Relaxed point defects in SiO2 (R-3c)

Each is one defect in a periodic cell, named by the atoms that it adds and removes. Nearby atoms may have rearranged, and its site needn't be the most stable one. Unless it was free, the lattice is the bulk crystal's, which may come from another functional.

One interstitial Cu atom (CuO64Si32, charge +3), loosely relaxed in r2SCAN:
97
Lattice="-4.7491 -8.2256 0 -9.4981 0 0 0 -5.4837 -12.8804" pbc="T T T"
Si -5.571 -10.664 -12.862
O -7.717 -7.511 -12.875
Si -7.932 -12.829 -12.727
Si -11.892 -11.577 -12.682
Si -8.844 -8.659 -12.691
O -3.346 -8.45 -12.008
O -5.424 -6.882 -11.896
O -5.71 -9.474 -11.818
O -8.645 -12.654 -11.298
O -11.411 -11.007 -11.263
O -8.603 -9.376 -11.26
Si -4.79 -8.234 -11.283
Si -9.501 -5.475 -11.257
O -5.6 -12.437 -10.682
O -10.145 -6.842 -10.694
O -8.011 -5.348 -10.641
Si -11.891 -10.396 -9.833
Si -7.849 -9.216 -9.826
Si -4.088 -5.109 -9.839
O -3.952 -10.793 -9.681
O -11.604 -8.807 -9.685
O -4.745 -8.232 -9.676
O -7.431 -7.658 -9.689
O -2.92 -6.226 -9.724
O -6.615 -10.246 -9.582
O -5.585 -5.68 -9.605
Si -5.452 -11.367 -9.456
Si -11.179 -7.256 -9.507
Si -7.146 -6.074 -9.469
O -11.021 -11.112 -8.666
O -8.915 -9.603 -8.663
O -3.904 -3.971 -8.697
Si -9.52 -10.98 -8.068
Si -4.747 -8.212 -8.058
O -10.411 -7.08 -8.091
O -7.636 -5.488 -8.037
O -0.911 -3.904 -8.043
O -3.884 -6.969 -7.478
O -4.12 -9.568 -7.43
O -6.233 -8.038 -7.441
Si -10.172 -7.796 -6.66
Si -7.131 -4.902 -6.623
Si -1.69 -3.695 -6.643
O -6.852 -10.36 -6.529
O -11.282 -8.96 -6.504
O -8.667 -8.352 -6.414
O -5.577 -5.309 -6.372
O -2.936 -4.713 -6.415
O -7.395 -3.312 -6.386
O -4.768 -2.782 -6.429
Si -12.53 -9.964 -6.302
Si -7.112 -8.773 -6.297
Si -4.053 -5.871 -6.312
O -10.384 -6.674 -5.489
O -8.018 -5.585 -5.444
O -10.195 -4.08 -5.399
O -13.238 -9.754 -4.853
O -6.586 -8.213 -4.861
O -3.748 -6.64 -4.902
Si -9.515 -5.459 -4.864
Si -4.713 -2.76 -4.824
O -3.186 -2.618 -4.279
O -10.336 -9.802 -4.181
O -5.234 -4.123 -3.963
Si -2.947 -6.571 -3.532
Si -7.095 -7.67 -3.431
Si -8.704 -2.211 -3.425
O -2.585 -4.906 -3.27
O -8.621 -8.143 -3.23
O -11.234 -7.535 -3.196
O -6.892 -6.066 -3.174
O -9.533 -5.455 -3.225
O -7.641 -3.415 -3.247
Si -2.203 -3.241 -3.187
O -10.204 -2.777 -3.175
Si -10.119 -8.699 -3.011
Si -6.535 -4.525 -3.018
O -6.164 -8.336 -2.284
O -4.054 -6.778 -2.32
O -8.511 -1.095 -2.267
Cu -4.048 -4.6 -2.12
O -2.886 -2.882 -1.711
Si -4.704 -8.166 -1.632
Si -9.545 -5.504 -1.59
O -5.665 -1.201 -1.595
O -5.778 -4.408 -1.497
O -8.967 -6.895 -1.008
O -11.051 -5.346 -0.981
O -8.642 -4.305 -0.976
Si -2.411 -2.231 -0.219
Si -6.47 -1.006 -0.189
O -11.656 -7.669 -0.087
O -10.354 -2.616 -0.083
O -2.728 -0.655 -0.09
O -4.761 -8.174 -0.018
O -6.686 -6.303 -0.028
O -3.982 -5.607 -0.036

One interstitial Cu atom (CuO64Si32, charge -1), loosely relaxed in r2SCAN:
97
Lattice="-4.7491 -8.2256 0 -9.4981 0 0 0 -5.4837 -12.8804" pbc="T T T"
O -6.566 -11.756 -12.877
Si -7.81 -12.747 -12.703
Si -12.105 -11.554 -12.689
Si -8.794 -8.686 -12.708
O -4.217 -11.897 -12.088
O -3.267 -8.305 -11.89
O -5.427 -6.898 -11.918
O -5.576 -9.539 -11.796
Si -9.475 -5.255 -11.362
O -8.613 -12.603 -11.298
O -11.415 -10.948 -11.306
O -8.531 -9.397 -11.272
Si -4.774 -8.24 -11.289
O -10.118 -6.746 -10.749
O -8.008 -5.363 -10.625
O -5.774 -12.575 -10.427
Si -11.882 -10.378 -9.876
Si -4.064 -5.097 -9.86
Si -7.808 -9.211 -9.835
O -11.556 -8.789 -9.676
O -4.743 -8.205 -9.66
O -7.395 -7.66 -9.685
O -2.946 -6.248 -9.705
O -3.935 -10.808 -9.631
Si -11.129 -7.208 -9.589
O -5.571 -5.659 -9.613
O -6.577 -10.213 -9.52
Si -7.14 -6.066 -9.494
Si -5.446 -11.372 -9.415
O -10.996 -11.102 -8.709
O -8.89 -9.604 -8.684
O -3.886 -3.97 -8.693
Si -9.511 -10.972 -8.088
O -10.406 -7.071 -8.125
Si -4.744 -8.186 -8.047
O -7.632 -5.501 -8.05
O -0.866 -3.832 -7.949
O -4.128 -9.547 -7.432
O -6.234 -8.043 -7.428
O -3.882 -6.972 -7.404
Si -10.189 -7.79 -6.698
Si -7.141 -4.902 -6.639
Si -1.689 -3.682 -6.586
O -6.865 -10.352 -6.464
O -11.309 -8.95 -6.525
O -8.685 -8.351 -6.444
O -5.581 -5.297 -6.443
O -2.941 -4.699 -6.387
O -7.407 -3.311 -6.435
O -4.772 -2.744 -6.446
Si -12.55 -9.97 -6.31
Si -7.131 -8.763 -6.292
Si -4.069 -5.852 -6.256
O -10.386 -6.676 -5.527
O -8.032 -5.607 -5.485
O -10.167 -4.103 -5.396
O -13.304 -9.807 -4.887
O -6.616 -8.195 -4.87
Si -9.514 -5.485 -4.855
O -3.823 -6.573 -4.825
Si -4.782 -2.747 -4.817
O -10.404 -9.748 -4.217
O -3.273 -2.57 -4.229
O -5.352 -4.096 -4.122
Si -8.773 -2.326 -3.47
Si -7.138 -7.652 -3.437
Si -3.072 -6.452 -3.401
O -8.697 -8.083 -3.321
O -7.7 -3.51 -3.345
O -11.331 -7.475 -3.23
O -6.859 -6.077 -3.226
O -9.514 -5.507 -3.234
O -2.661 -4.861 -3.231
O -10.295 -2.845 -3.234
Si -10.204 -8.627 -3.055
Si -2.33 -3.251 -3.119
Si -6.469 -4.518 -2.992
O -6.245 -8.416 -2.328
O -4.148 -6.882 -2.259
O -8.575 -1.208 -2.329
Si -4.764 -8.281 -1.681
O -2.838 -2.687 -1.653
Si -9.49 -5.546 -1.591
O -5.679 -1.13 -1.632
O -5.896 -4.361 -1.511
Cu -3.534 -4.499 -1.101
O -8.811 -6.907 -1.045
O -10.95 -5.486 -0.965
O -8.632 -4.309 -1.005
Si -6.474 -0.984 -0.207
O -11.676 -7.678 -0.082
Si -5.281 -5.219 -0.071
Si -2.331 -2.15 -0.143
O -9.595 -0.244 -0.1
O -10.338 -2.726 -0.027
O -7.668 -2.071 -0.038
O -2.664 -0.592 0

One interstitial Cu atom (CuO64Si32, charge -3), loosely relaxed in r2SCAN:
97
Lattice="-4.7491 -8.2256 0 -9.4981 0 0 0 -5.4837 -12.8804" pbc="T T T"
O -2.599 -6.041 -12.874
Si -7.578 -12.614 -12.776
O -3.959 -11.147 -12.813
O -9.319 -5.661 -12.805
Si -11.907 -11.537 -12.692
Si -8.783 -8.589 -12.684
O -5.482 -9.349 -11.965
O -3.141 -8.318 -11.907
O -5.295 -6.792 -11.948
O -8.644 -12.708 -11.336
O -11.354 -10.965 -11.271
Cu -7.234 -10.98 -11.265
Si -4.648 -8.153 -11.343
O -8.637 -9.221 -11.206
Si -9.395 -5.556 -11.201
O -5.468 -12.577 -10.581
O -10.05 -6.91 -10.594
O -7.888 -5.398 -10.638
Si -11.906 -10.394 -9.85
Si -4.041 -5.12 -9.858
Si -7.579 -9.327 -9.774
O -3.957 -10.784 -9.727
O -4.57 -8.046 -9.739
O -7.349 -7.674 -9.667
O -2.816 -6.157 -9.654
Si -5.603 -11.204 -9.57
O -11.563 -8.82 -9.609
O -5.537 -5.668 -9.561
Si -11.153 -7.266 -9.468
Si -7.077 -6.109 -9.442
O -6.059 -9.644 -8.895
O -10.995 -11.084 -8.676
O -3.918 -3.993 -8.687
O -8.751 -9.656 -8.63
Si -4.945 -8.402 -8.153
Si -9.493 -10.974 -8.077
O -1.065 -3.84 -8.141
O -10.426 -7.11 -8.021
O -7.637 -5.476 -8.045
O -3.99 -7.111 -7.476
O -4.156 -9.617 -7.362
O -6.288 -7.929 -7.282
Si -1.739 -3.721 -6.692
Si -10.226 -7.831 -6.596
Si -7.133 -4.908 -6.617
O -2.946 -4.803 -6.464
O -6.896 -10.388 -6.429
O -11.359 -8.965 -6.44
O -8.741 -8.414 -6.359
Si -4.088 -5.974 -6.351
O -5.579 -5.31 -6.443
O -7.4 -3.321 -6.366
O -4.774 -2.772 -6.431
Si -7.168 -8.791 -6.252
Si -12.605 -9.988 -6.222
O -10.397 -6.694 -5.452
O -8.048 -5.619 -5.48
O -10.159 -4.126 -5.534
O -3.819 -6.635 -4.885
Si -9.535 -5.458 -4.86
O -13.316 -9.815 -4.778
O -6.67 -8.226 -4.832
Si -4.786 -2.77 -4.801
O -10.399 -9.757 -4.211
O -3.3 -2.61 -4.182
O -5.41 -4.101 -4.125
Si -7.168 -7.662 -3.412
Si -3.106 -6.464 -3.441
O -8.74 -8.041 -3.302
O -2.648 -4.906 -3.298
Si -8.836 -2.251 -3.313
O -11.359 -7.487 -3.225
O -6.899 -6.064 -3.234
O -9.523 -5.454 -3.23
O -7.695 -3.423 -3.199
O -10.328 -2.914 -3.222
Si -10.226 -8.621 -3.067
Si -6.49 -4.506 -2.968
Si -2.382 -3.319 -3.046
O -6.285 -8.523 -2.383
O -4.156 -6.834 -2.301
O -8.737 -1.116 -2.185
Si -9.493 -5.476 -1.584
O -2.886 -2.753 -1.617
O -5.676 -1.115 -1.641
Si -4.944 -8.049 -1.511
O -5.818 -4.387 -1.518
O -8.753 -6.797 -1.033
O -10.996 -5.363 -0.985
O -8.664 -4.236 -0.972
O -6.059 -6.807 -0.771
Si -2.325 -2.123 -0.218
Si -6.401 -0.956 -0.194
O -11.561 -7.627 -0.052
Si -5.607 -5.247 -0.088
O -10.282 -2.559 -0.095
O -7.563 -2.064 -0.007

One interstitial Cu atom (CuO64Si32, charge -2, atomic moments summing to 0.7 μB), loosely relaxed in r2SCAN:
97
Lattice="-4.7491 -8.2256 0 -9.4981 0 0 0 -5.4837 -12.8804" pbc="T T T"
O -7.63 -7.555 -12.863
O -11.388 -13.286 -12.824
O -10.326 -8.056 -12.838
Si -8.83 -8.619 -12.663
Si -7.744 -12.618 -12.622
O -2.529 -5.926 -12.593
Si -11.773 -11.773 -12.44
O -3.867 -11.745 -12.229
O -3.195 -8.366 -11.963
O -5.529 -9.505 -11.918
O -5.301 -6.935 -11.881
Si -9.344 -5.131 -11.409
Si -4.669 -8.296 -11.311
O -8.559 -12.451 -11.216
O -11.158 -10.967 -11.17
O -8.552 -9.328 -11.229
O -9.999 -6.597 -10.686
O -5.659 -12.392 -10.604
O -7.92 -5.226 -10.586
Si -11.804 -10.309 -9.831
Si -7.798 -9.145 -9.814
Si -4.035 -5.044 -9.834
O -3.871 -10.741 -9.672
O -11.485 -8.714 -9.732
O -4.697 -8.226 -9.685
O -7.391 -7.588 -9.689
O -2.884 -6.171 -9.708
O -6.531 -10.124 -9.58
Si -11.058 -7.124 -9.593
O -5.541 -5.622 -9.595
Si -5.408 -11.29 -9.47
Si -7.117 -6.006 -9.439
O -8.849 -9.579 -8.652
O -3.892 -3.927 -8.663
O -10.998 -11.007 -8.61
Si -4.777 -8.213 -8.067
O -10.406 -7.077 -8.099
O -0.964 -3.81 -8.053
Si -9.495 -10.935 -8.037
O -7.662 -5.49 -8.004
O -6.274 -8.093 -7.45
O -3.962 -6.949 -7.492
O -4.148 -9.563 -7.442
Si -10.233 -7.808 -6.664
Si -1.761 -3.704 -6.635
O -6.958 -10.374 -6.521
O -11.354 -8.98 -6.51
Si -7.294 -4.952 -6.509
O -8.726 -8.363 -6.414
O -5.703 -5.378 -6.372
O -3.004 -4.762 -6.435
O -7.456 -3.33 -6.389
O -4.772 -2.787 -6.42
Si -12.608 -9.995 -6.27
Si -7.174 -8.788 -6.288
Si -4.162 -5.9 -6.274
O -10.505 -6.723 -5.517
O -10.178 -4.039 -5.502
O -8.278 -5.609 -5.417
O -13.431 -9.779 -4.889
O -6.639 -8.225 -4.874
O -3.916 -6.786 -4.933
Si -4.729 -2.844 -4.794
Si -9.877 -5.442 -4.694
O -10.34 -9.842 -4.222
O -3.252 -2.703 -4.186
O -5.406 -4.156 -4.144
O -2.136 -5.265 -3.879
Si -12.408 -6.657 -3.664
O -7.851 -3.515 -3.511
Si -8.945 -2.343 -3.483
Si -7.114 -7.63 -3.44
O -11.29 -7.744 -3.275
O -6.853 -6.053 -3.264
O -8.635 -8.139 -3.24
O -0.914 -2.908 -3.154
O -9.42 -5.583 -3.106
Si -6.62 -4.466 -3.098
Si -10.103 -8.776 -3.038
Si -2.517 -3.234 -2.794
O -6.139 -8.237 -2.311
O -3.903 -6.892 -2.35
O -8.614 -1.259 -2.319
Si -4.652 -8.208 -1.713
Cu -3.511 -4.887 -1.617
O -6.312 -4.084 -1.578
O -2.803 -2.057 -1.646
O -5.604 -1.26 -1.611
Si -9.559 -5.557 -1.51
O -8.848 -6.879 -0.905
O -11.073 -5.548 -0.873
O -8.792 -4.284 -0.911
Si -5.437 -4.923 -0.43
Si -6.342 -1.121 -0.184
O -6.521 -6.148 -0.073
Si -2.319 -1.984 -0.127
O -9.449 -0.114 -0.117

One interstitial Cu atom (CuO64Si32, atomic moments summing to 0.6 μB), loosely relaxed in r2SCAN:
97
Lattice="-4.7491 -8.2256 0 -9.4981 0 0 0 -5.4837 -12.8804" pbc="T T T"
O -10.279 -8.089 -12.862
O -2.62 -6.063 -12.81
Si -7.742 -12.703 -12.693
Si -8.775 -8.669 -12.698
Si -11.84 -11.61 -12.62
O -3.924 -11.354 -12.602
O -3.212 -8.395 -11.883
O -5.329 -6.929 -11.914
O -5.615 -9.534 -11.792
O -8.516 -12.568 -11.267
O -8.508 -9.402 -11.281
Si -4.723 -8.295 -11.269
Si -9.482 -5.487 -11.262
O -11.26 -10.991 -11.233
O -7.981 -5.364 -10.66
O -5.619 -12.528 -10.609
O -10.097 -6.859 -10.631
Si -4.028 -5.089 -9.853
Si -11.837 -10.414 -9.83
Si -7.78 -9.229 -9.84
O -3.895 -10.845 -9.699
O -7.366 -7.666 -9.707
O -2.905 -6.241 -9.675
O -5.544 -5.648 -9.659
O -6.554 -10.252 -9.552
O -11.573 -8.824 -9.611
O -4.723 -8.232 -9.646
Si -5.408 -11.394 -9.472
Si -11.157 -7.262 -9.473
Si -7.099 -6.076 -9.502
O -10.982 -11.13 -8.651
O -8.868 -9.62 -8.692
O -3.864 -3.981 -8.674
Si -9.483 -10.984 -8.066
O -7.616 -5.502 -8.078
Si -4.75 -8.252 -8.027
O -10.409 -7.094 -8.043
O -0.891 -3.91 -8.04
O -4.128 -9.631 -7.458
O -6.244 -8.116 -7.413
O -3.884 -7.046 -7.381
Si -10.186 -7.848 -6.631
Si -7.137 -4.934 -6.642
Si -1.682 -3.76 -6.639
O -6.871 -10.436 -6.483
O -11.316 -8.999 -6.516
O -5.58 -5.345 -6.456
O -8.683 -8.419 -6.404
O -2.924 -4.782 -6.411
O -7.411 -3.349 -6.398
O -4.757 -2.771 -6.433
Si -12.566 -10.01 -6.297
Si -7.129 -8.849 -6.271
Si -4.071 -5.91 -6.242
O -8.04 -5.665 -5.507
O -10.144 -4.158 -5.455
O -10.382 -6.756 -5.443
O -13.336 -9.766 -4.892
O -6.616 -8.323 -4.829
O -3.839 -6.604 -4.793
Si -9.515 -5.519 -4.849
Si -4.801 -2.766 -4.813
O -10.429 -9.765 -4.203
O -5.415 -4.12 -4.161
O -3.32 -2.602 -4.175
O -7.809 -3.532 -3.463
Si -8.842 -2.299 -3.489
Si -7.135 -7.719 -3.423
Si -3.086 -6.445 -3.369
O -8.698 -8.118 -3.259
O -6.882 -6.132 -3.301
O -0.846 -2.845 -3.276
O -9.533 -5.531 -3.217
O -2.643 -4.888 -3.237
Si -10.218 -8.631 -3.062
O -11.356 -7.495 -3.148
Si -6.604 -4.558 -3.134
Si -2.359 -3.304 -3.08
O -8.621 -1.214 -2.298
O -6.24 -8.378 -2.244
O -4.141 -6.837 -2.197
Si -4.747 -8.237 -1.628
Si -9.534 -5.522 -1.581
O -6.206 -4.345 -1.593
O -2.767 -2.649 -1.624
O -5.652 -1.179 -1.623
Cu -4.669 -3.111 -1.432
O -8.834 -6.85 -0.97
O -11.031 -5.407 -0.96
O -8.717 -4.257 -1.02
Si -5.316 -5.053 -0.227
Si -6.404 -1.02 -0.162
Si -2.306 -2.147 -0.114
O -11.511 -7.697 -0.011
O -6.475 -6.257 -0.047
O -7.635 -2.051 0
O -9.475 -0.092 -0.01

One interstitial Cu atom (CuO64Si32, charge +2, atomic moments summing to 1 μB), loosely relaxed in r2SCAN:
97
Lattice="-4.7491 -8.2256 0 -9.4981 0 0 0 -5.4837 -12.8804" pbc="T T T"
O -3.929 -11.113 -12.864
O -2.669 -6.073 -12.868
Si -7.867 -12.747 -12.697
Si -11.856 -11.49 -12.695
Si -8.775 -8.646 -12.707
O -5.631 -9.418 -11.971
O -3.276 -8.398 -11.967
O -5.338 -6.866 -11.953
O -8.598 -12.582 -11.275
O -11.349 -10.94 -11.274
O -8.553 -9.361 -11.285
Si -4.747 -8.231 -11.278
Si -9.498 -5.484 -11.262
O -5.61 -12.471 -10.674
O -10.138 -6.851 -10.673
O -7.995 -5.357 -10.673
Si -11.872 -10.387 -9.837
Si -7.813 -9.201 -9.845
Si -4.065 -5.085 -9.838
O -3.931 -10.805 -9.72
O -6.568 -10.227 -9.657
O -4.748 -8.229 -9.675
O -7.392 -7.645 -9.725
O -2.922 -6.223 -9.72
O -11.612 -8.796 -9.648
O -5.573 -5.656 -9.648
Si -5.435 -11.372 -9.483
Si -11.18 -7.244 -9.482
Si -7.131 -6.061 -9.483
O -10.996 -11.109 -8.683
O -8.878 -9.6 -8.691
O -3.878 -3.967 -8.681
Si -9.499 -10.966 -8.085
O -10.421 -7.083 -8.062
O -7.653 -5.485 -8.064
O -0.923 -3.887 -8.064
Si -4.749 -8.226 -8.041
O -4.126 -9.593 -7.437
O -6.247 -8.083 -7.446
O -3.879 -7.003 -7.438
Si -10.183 -7.822 -6.642
Si -7.132 -4.909 -6.645
Si -1.682 -3.723 -6.644
O -9.501 -10.964 -6.451
O -6.861 -10.397 -6.483
O -11.315 -8.969 -6.472
O -5.573 -5.313 -6.474
O -8.68 -8.389 -6.405
O -2.923 -4.743 -6.404
O -7.394 -3.324 -6.404
Si -12.561 -9.992 -6.284
Si -7.121 -8.806 -6.29
Si -4.065 -5.882 -6.284
O -10.361 -6.722 -5.452
O -7.997 -5.613 -5.457
O -10.14 -4.117 -5.452
O -6.593 -8.256 -4.855
Si -9.498 -5.484 -4.865
O -13.3 -9.828 -4.844
O -3.842 -6.607 -4.845
Si -4.751 -2.738 -4.847
O -10.381 -9.775 -4.152
O -5.337 -4.101 -4.165
O -3.275 -2.571 -4.171
Si -7.102 -7.705 -3.434
Si -3.109 -6.441 -3.424
Si -8.774 -2.317 -3.423
O -8.671 -8.082 -3.266
O -11.358 -7.46 -3.173
O -6.853 -6.117 -3.189
O -9.499 -5.481 -3.228
O -2.668 -4.886 -3.248
O -7.645 -3.478 -3.246
O -10.284 -2.883 -3.168
Si -10.198 -8.547 -3.115
Si -6.477 -4.577 -3.124
Si -2.315 -3.323 -3.111
O -6.235 -8.419 -2.263
O -4.162 -6.843 -2.256
O -8.583 -1.203 -2.258
Si -4.746 -8.23 -1.646
Si -9.499 -5.478 -1.6
O -5.671 -4.412 -1.633
Cu -4.8 -2.755 -1.623
O -2.897 -2.718 -1.632
O -5.641 -1.075 -1.605
O -8.917 -6.864 -0.987
O -10.991 -5.288 -0.984
O -8.59 -4.28 -0.989
O -11.6 -7.596 -0.063
O -6.616 -6.252 -0.062
Si -5.459 -5.166 -0.124
O -10.285 -2.594 -0.083
Si -2.316 -2.148 -0.139
Si -6.468 -0.91 -0.125
O -4.747 -8.228 -0.019
O -7.64 -2.007 -0.006

One interstitial Cu atom (CuO128Si64, charge +1), relaxed in r2SCAN:
193
Lattice="0 10.9675 6.4402 9.4981 -5.4837 6.4402 9.4981 5.4837 -6.4402" pbc="T T T"
Si 9.501 5.491 -4.81
O 8.873 4.124 -4.203
O 10.991 5.642 -4.197
O 8.623 6.706 -4.198
O 11.59 3.343 -3.253
O 6.57 4.737 -3.27
O 10.318 8.385 -3.253
O 14.246 2.739 -3.219
Si 7.815 3.72 -3.037
Si 11.871 4.929 -3.036
Si 8.811 7.821 -3.034
Si 4.75 2.741 -1.59
Si 14.245 2.751 -1.591
O 8.562 3.881 -1.611
O 11.355 5.494 -1.608
O 8.572 7.088 -1.609
Si 9.508 10.964 -1.591
O 5.369 1.374 -0.981
O 14.86 1.379 -0.977
O 3.256 2.888 -0.981
O 12.751 2.901 -0.98
O 5.624 3.961 -0.981
O 15.119 3.964 -0.972
O 10.122 9.6 -0.972
O 8.012 11.117 -0.978
O 10.385 12.182 -0.98
Si 8.793 3.152 -0.182
Si 11.868 6.06 -0.181
Si 7.818 7.249 -0.184
O 9.502 0 0
O 2.65 0.585 -0.039
O 12.126 0.612 -0.027
O 7.667 2.001 -0.039
O 17.169 2 -0.04
O 10.306 2.602 0.036
O 3.933 5.639 -0.04
O 13.426 5.647 -0.018
O 6.577 6.226 0.035
O 4.749 8.228 0
O 14.248 8.225 0.01
O 7.397 8.807 -0.041
O 12.426 10.227 -0.016
O 8.716 13.87 -0.029
O 9.497 16.448 0
O 11.609 7.647 0.053
Si 6.428 0.973 0.184
Si 15.926 0.987 0.184
Si 2.379 2.172 0.184
Si 11.862 2.204 0.181
Si 5.442 5.079 0.184
Si 14.936 5.082 0.188
Si 11.182 9.201 0.188
Si 7.141 10.39 0.184
Si 10.226 13.302 0.18
O 8.615 4.271 0.979
O 10.989 5.345 0.984
O 8.878 6.854 0.98
Si 9.49 -0.003 1.63
O 5.678 1.135 1.612
O 15.17 1.133 1.606
O 2.894 2.741 1.612
O 12.388 2.741 1.611
O 5.677 4.349 1.611
O 15.17 4.348 1.615
Si 9.491 5.486 1.592
Si 4.756 8.219 1.63
Si 14.249 8.225 1.628
O 10.43 9.366 1.615
O 7.645 10.973 1.607
O 10.429 12.579 1.611
O 8.877 -1.371 2.242
O 10.988 0.137 2.238
O 8.615 1.213 2.243
O 4.141 6.853 2.242
O 6.247 8.372 2.242
O 3.886 9.446 2.237
O 13.634 6.861 2.273
O 15.738 8.375 2.271
O 13.374 9.439 2.272
Si 5.443 0.404 3.039
Si 14.936 0.401 3.034
Si 2.379 3.31 3.039
Si 11.862 3.279 3.042
Si 6.429 4.51 3.039
Si 15.928 4.495 3.037
Si 10.178 8.637 3.038
Si 7.128 11.542 3.034
Si 11.158 12.764 3.042
O 11.611 -2.164 3.17
O 6.577 -0.743 3.187
O 13.426 -0.163 3.24
O 10.307 2.88 3.188
O 0 5.485 3.222
O 9.502 5.483 3.222
O 6.855 6.065 3.186
O 16.35 6.06 3.188
O 1.852 7.485 3.188
O 11.324 7.489 3.189
O 5.568 11.135 3.17
O 15.073 11.126 3.19
O 12.404 11.74 3.249
O 7.395 13.131 3.24
O 3.933 -0.155 3.261
O 7.667 3.482 3.261
O 17.17 3.481 3.262
O 2.65 4.897 3.261
O 12.126 4.871 3.25
O 8.68 8.067 3.262
Si 7.818 -1.766 3.406
Si 11.868 -0.577 3.403
Si 8.794 2.331 3.405
Si 3.084 6.448 3.405
Si 12.516 6.416 3.361
Si 16.682 7.629 3.36
Si 7.12 7.652 3.406
Si 4.065 10.564 3.403
Si 13.547 10.63 3.361
O 5.624 1.522 4.205
O 15.121 1.519 4.194
O 3.257 2.595 4.205
O 12.753 2.582 4.202
O 5.37 4.108 4.205
O 14.862 4.105 4.199
O 10.374 9.755 4.199
O 8.005 10.823 4.194
O 10.11 12.343 4.203
O 8.572 -1.607 4.832
O 11.355 -0.011 4.829
O 8.562 1.6 4.833
Si 4.751 2.741 4.814
Si 14.247 2.732 4.813
Si 9.492 5.476 4.849
O 13.272 6.537 4.832
O 3.832 6.612 4.833
O 6.604 8.226 4.831
Cu 14.248 8.226 4.828
O 16.197 8.221 4.832
O 3.831 9.837 4.829
O 13.275 9.915 4.832
Si 9.493 10.974 4.813
O 10.109 4.108 5.46
O 8.003 5.627 5.468
O 10.373 6.695 5.463
Si 8.81 -2.34 6.257
Si 11.871 0.555 6.257
Si 7.816 1.762 6.26
Si 13.547 5.821 6.302
Si 4.065 5.886 6.26
Si 7.12 8.799 6.256
Si 16.681 8.819 6.301
Si 3.084 10.002 6.257
Si 12.517 10.035 6.302
O 7.396 3.319 6.422
O 12.404 4.71 6.413
O 8.681 8.385 6.399
O 10.317 -2.904 6.477
O 6.571 0.746 6.492
O 11.589 2.139 6.475
O 5.568 5.315 6.493
O 15.072 5.324 6.471
O 1.852 8.965 6.475
O 11.325 8.961 6.47
O 6.854 10.385 6.476
O 16.346 10.389 6.469
Si 11.158 3.686 6.621
Si 7.128 4.908 6.628
Si 10.179 7.814 6.624
O 8.623 -1.224 7.42
O 10.992 -0.16 7.419
O 8.874 1.358 7.425
O 3.886 7.005 7.424
O 13.375 7.01 7.393
O 6.248 8.078 7.42
O 15.737 8.077 7.393
O 4.142 9.598 7.419
O 13.632 9.589 7.393
Si 9.502 -0.009 8.032
O 10.431 7.086 8.046
Si 4.757 8.232 8.032
Si 14.248 8.225 8.035
O 10.429 3.873 8.052
O 7.646 5.478 8.056
Si 10.227 3.148 9.483
Si 7.141 6.06 9.478
Si 11.183 7.249 9.474
O 8.717 2.581 9.691
O 12.425 6.223 9.68
O 7.396 7.643 9.703
O 14.248 8.225 9.654
O 10.386 4.268 10.643
O 8.013 5.332 10.638
O 10.123 6.85 10.634
Si 9.509 5.486 11.253
